Relaxed surfaces of HfTa5C6 (C2/m)

Miller indices refer to the conventional cell with roughly a = 5.5 Å, b = 9.6 Å, c = 5.5 Å, beta = 109.6°. A slab's termination, or an adsorbate's site, needn't be the most stable one. Unless it was free, the lattice is the bulk crystal's, which may come from another functional.

A (111) slab (18 C, 3 Hf and 15 Ta atoms), relaxed in RPBE:
36
Lattice="5.5367 0 0 1.8455 8.2539 0 0 0 23.1172" pbc="T T F"
C 0.936 2.901 7.502
C 4.682 7.036 7.513
Ta 1.964 0.851 7.719
Ta 5.633 5.011 7.752
C 3.661 1.598 8.521
C 1.797 5.788 8.52
Hf 2.725 3.691 8.592
Ta 6.352 7.787 8.693
Ta 5.482 2.414 9.434
C 0.941 0.418 9.47
C 4.645 4.554 9.525
Ta 3.588 6.59 9.461
C 1.839 3.3 10.529
C 5.507 7.412 10.522
Ta 6.498 5.33 10.648
Ta 2.762 1.286 10.662
Hf 0 0 11.559
C 4.602 2.078 11.55
Ta 3.691 4.127 11.559
C 2.781 6.176 11.567
Ta 0.885 2.923 12.469
Ta 4.62 6.968 12.455
C 1.875 0.842 12.595
C 5.543 4.954 12.589
C 2.737 3.7 13.592
C 6.441 7.836 13.647
Ta 3.794 1.664 13.656
Ta 1.901 5.84 13.683
Ta 1.03 0.467 14.424
Hf 4.657 4.563 14.525
C 5.586 2.466 14.597
C 3.721 6.655 14.596
Ta 1.749 3.243 15.365
Ta 5.418 7.403 15.399
C 2.7 1.218 15.605
C 6.447 5.353 15.615

A (111) slab with F added as an adsorbate (18 C, 1 F, 3 Hf and 15 Ta atoms), relaxed in RPBE with the first 20 atoms held:
37
Lattice="5.5367 0 0 1.8455 8.2539 0 0 0 23.1172" pbc="T T F"
C 0.936 2.901 6.252
C 4.682 7.036 6.263
Ta 1.964 0.851 6.469
Ta 5.633 5.011 6.502
C 3.661 1.598 7.271
Hf 2.725 3.691 7.342
C 1.797 5.788 7.27
Ta 6.352 7.787 7.443
C 0.941 0.418 8.22
Ta 5.482 2.414 8.184
Ta 3.588 6.59 8.211
C 4.645 4.554 8.275
C 1.839 3.3 9.279
C 5.507 7.412 9.272
Ta 2.762 1.286 9.412
Ta 6.498 5.33 9.398
Hf 0 0 10.309
C 4.602 2.078 10.3
Ta 3.691 4.127 10.309
C 2.781 6.176 10.317
Ta 0.867 2.947 11.229
Ta 4.624 6.94 11.208
C 1.864 0.843 11.332
C 5.526 4.945 11.354
Ta 3.798 1.652 12.389
C 2.747 3.707 12.355
Ta 1.852 5.829 12.435
C 6.437 7.832 12.387
Ta 1.018 0.487 13.153
C 3.708 6.657 13.329
C 5.58 2.453 13.368
Hf 4.638 4.514 13.436
Ta 1.842 3.212 14.138
Ta 5.4 7.4 14.135
C 2.703 1.197 14.305
C 6.427 5.457 14.314
F 3.478 4.028 15.245

A (111) slab with F added as an adsorbate (18 C, 1 F, 3 Hf and 15 Ta atoms), relaxed in RPBE with the first 20 atoms held:
37
Lattice="5.5367 0 0 1.8455 8.2539 0 0 0 23.1172" pbc="T T F"
C 0.936 2.901 6.252
C 4.682 7.036 6.263
Ta 1.964 0.851 6.469
Ta 5.633 5.011 6.502
C 3.661 1.598 7.271
Hf 2.725 3.691 7.342
C 1.797 5.788 7.27
Ta 6.352 7.787 7.443
C 0.941 0.418 8.22
Ta 5.482 2.414 8.184
Ta 3.588 6.59 8.211
C 4.645 4.554 8.275
C 1.839 3.3 9.279
C 5.507 7.412 9.272
Ta 2.762 1.286 9.412
Ta 6.498 5.33 9.398
Hf 0 0 10.309
C 4.602 2.078 10.3
Ta 3.691 4.127 10.309
C 2.781 6.176 10.317
Ta 0.877 2.935 11.21
Ta 4.633 6.974 11.233
C 1.871 0.841 11.342
C 5.539 4.958 11.338
C 2.731 3.701 12.325
Ta 3.797 1.63 12.408
C 6.446 7.845 12.432
Ta 1.873 5.872 12.481
Ta 1.026 0.459 13.172
C 5.579 2.464 13.328
Hf 4.645 4.577 13.275
C 3.709 6.663 13.388
Ta 1.744 3.245 14.095
C 2.682 1.267 14.267
C 6.481 5.253 14.289
Ta 5.386 7.449 14.304
F 5.66 7.449 16.198
